Relaxed surfaces of GaNaCs2As2 (Ibam)

Miller indices refer to the conventional cell with roughly a = 6.9 Å, b = 15.6 Å, c = 6.6 Å. A slab's termination, or an adsorbate's site, needn't be the most stable one. Unless it was free, the lattice is the bulk crystal's, which may come from another functional.

A (100) slab (16 As, 16 Cs, 8 Ga and 8 Na atoms), relaxed in r2SCAN+rVV10 with the first 20 atoms held:
48
Lattice="6.5388 0 0 0 15.7775 0 0 0 29.8647" pbc="T T F"
As 0 6.524 12.927
As 3.269 9.253 12.927
Cs 0 2.757 13.098
Cs 3.269 13.02 13.098
Cs 3.269 5.132 13.395
Cs 0 10.646 13.395
As 3.269 1.365 13.567
As 0 14.413 13.567
Ga 1.635 0 14.932
Ga 4.904 0 14.932
Na 1.635 7.889 14.932
Na 4.904 7.889 14.932
As 0 1.365 16.298
As 3.269 14.413 16.298
Cs 0 5.132 16.469
Cs 3.269 10.646 16.469
Cs 3.269 2.757 16.766
Cs 0 13.02 16.766
As 3.269 6.524 16.938
As 0 9.253 16.938
Na 4.904 7.889 8.27
Cs 3.038 3.019 8.722
Cs 0.231 12.759 8.722
Ga 4.904 0 8.918
As 6.356 1.644 9.376
As 3.452 14.134 9.376
Cs 0.03 5.234 9.702
Cs 3.239 10.543 9.702
As 3.279 6.552 10.136
As 6.529 9.226 10.136
Na 1.635 0 11.246
Ga 1.635 7.889 11.518
Ga 4.904 7.889 11.557
Na 4.904 0 11.706
Na 1.635 0 18.159
Ga 1.635 7.889 18.308
Ga 4.904 7.889 18.347
Na 4.904 0 18.619
As 0.01 6.552 19.729
As 3.26 9.226 19.729
Cs 3.3 5.234 20.163
Cs 6.508 10.543 20.163
As 3.086 1.644 20.489
As 0.183 14.134 20.489
Ga 1.635 0 20.947
Cs 6.308 3.019 21.142
Cs 3.501 12.759 21.142
Na 1.635 7.889 21.595

A (100) slab (24 As, 24 Cs, 12 Ga and 12 Na atoms), relaxed in r2SCAN+rVV10 with the first 20 atoms held:
72
Lattice="6.5388 0 0 0 15.7775 0 0 0 36.607" pbc="T T F"
As 0 1.365 16.298
As 3.269 14.413 16.298
Cs 0 5.132 16.469
Cs 3.269 10.646 16.469
Cs 3.269 2.757 16.766
Cs 0 13.02 16.766
As 3.269 6.524 16.938
As 0 9.253 16.938
Na 1.635 0 18.303
Na 4.904 0 18.303
Ga 1.635 7.889 18.303
Ga 4.904 7.889 18.303
As 0 6.524 19.669
As 3.269 9.253 19.669
Cs 0 2.757 19.841
Cs 3.269 13.02 19.841
Cs 3.269 5.132 20.138
Cs 0 10.646 20.138
As 3.269 1.365 20.309
As 0 14.413 20.309
Na 4.904 7.889 8.123
Cs 3.03 3.019 8.537
Cs 0.24 12.758 8.537
Ga 4.904 0 8.859
As 6.345 1.657 9.303
As 3.464 14.12 9.303
Cs 0.032 5.247 9.575
Cs 3.237 10.53 9.575
As 3.281 6.554 9.989
As 6.527 9.224 9.989
Na 1.635 0 11.147
Ga 1.635 7.889 11.382
Ga 4.904 7.889 11.43
Na 4.904 0 11.655
As 0.017 6.552 12.798
As 3.252 9.226 12.798
Cs 0.002 2.748 13.02
Cs 3.268 13.029 13.02
Cs 3.286 5.054 13.191
Cs 6.523 10.724 13.191
As 3.233 1.331 13.51
As 0.036 14.446 13.51
Ga 1.635 0 14.905
Ga 4.904 0 14.904
Na 1.635 7.889 14.868
Na 4.904 7.889 14.865
Ga 1.635 0 21.703
Ga 4.904 0 21.702
Na 1.635 7.889 21.742
Na 4.904 7.889 21.739
As 6.503 1.331 23.097
As 3.306 14.446 23.097
Cs 0.016 5.054 23.416
Cs 3.253 10.724 23.416
Cs 3.271 2.748 23.587
Cs 6.537 13.029 23.587
As 3.286 6.552 23.809
As 6.522 9.226 23.809
Na 1.635 0 24.952
Ga 1.635 7.889 25.177
Ga 4.904 7.889 25.225
Na 4.904 0 25.46
As 0.012 6.554 26.618
As 3.257 9.224 26.618
Cs 3.302 5.247 27.032
Cs 6.506 10.53 27.032
As 3.075 1.657 27.304
As 0.194 14.12 27.304
Ga 1.635 0 27.748
Cs 6.299 3.019 28.07
Cs 3.509 12.758 28.07
Na 1.635 7.889 28.484
